Relaxed surfaces of RuTi (Pm-3m)

Miller indices refer to the conventional cell with roughly a = 3.1 Å. A slab's termination, or an adsorbate's site, needn't be the most stable one. Unless it was free, the lattice is the bulk crystal's, which may come from another functional.

A (110) slab (4 Ru and 4 Ti atoms), relaxed in r2SCAN:
8
Lattice="3.0663 0 0 0 4.3364 0 0 0 21.2046" pbc="T T F"
Ti 1.533 2.168 7.357
Ru 0 0 7.484
Ti 1.533 0 9.49
Ru 0 2.168 9.521
Ru 0 0 11.683
Ti 1.533 2.168 11.715
Ru 0 2.168 13.721
Ti 1.533 0 13.848

A (110) slab with CO added as an adsorbate (1 C, 1 O, 8 Ru and 8 Ti atoms), relaxed in r2SCAN with the first 8 atoms held:
18
Lattice="3.0663 4.3364 0 -3.0663 4.3364 0 0 0 21.2046" pbc="T T F"
Ti -1.533 2.168 6.107
Ti 1.533 2.168 6.107
Ru 0 0 6.234
Ru 0 4.336 6.234
Ti -1.533 4.336 8.24
Ti 1.533 4.336 8.24
Ru 0 2.168 8.271
Ru 0 6.505 8.271
Ti -1.505 2.169 10.442
Ti 1.507 2.169 10.44
Ru 0.001 4.383 10.465
Ru 0.001 8.627 10.467
Ru -0.001 2.175 12.435
Ti -1.535 4.336 12.634
Ti 1.533 4.337 12.634
Ru -0.003 6.513 12.621
C -0.026 6.455 14.498
O -0.044 6.422 15.655

A (110) slab with CO added as an adsorbate (1 C, 1 O, 8 Ru and 8 Ti atoms), relaxed in r2SCAN with the first 8 atoms held:
18
Lattice="3.0663 4.3364 0 -3.0663 4.3364 0 0 0 21.2046" pbc="T T F"
Ti -1.533 2.168 6.107
Ti 1.533 2.168 6.107
Ru 0 0 6.234
Ru 0 4.336 6.234
Ti -1.533 4.336 8.24
Ti 1.533 4.336 8.24
Ru 0 2.168 8.271
Ru 0 6.505 8.271
Ti -1.519 6.492 10.397
Ti 1.522 6.516 10.424
Ru -3.059 4.335 10.483
Ru 0.002 4.324 10.47
Ru -0.069 2.162 12.52
Ru -0.007 6.416 12.523
Ti 1.457 4.26 12.641
Ti -1.552 4.436 12.746
C -1.402 2.37 13.854
O -2.191 3.21 14.397
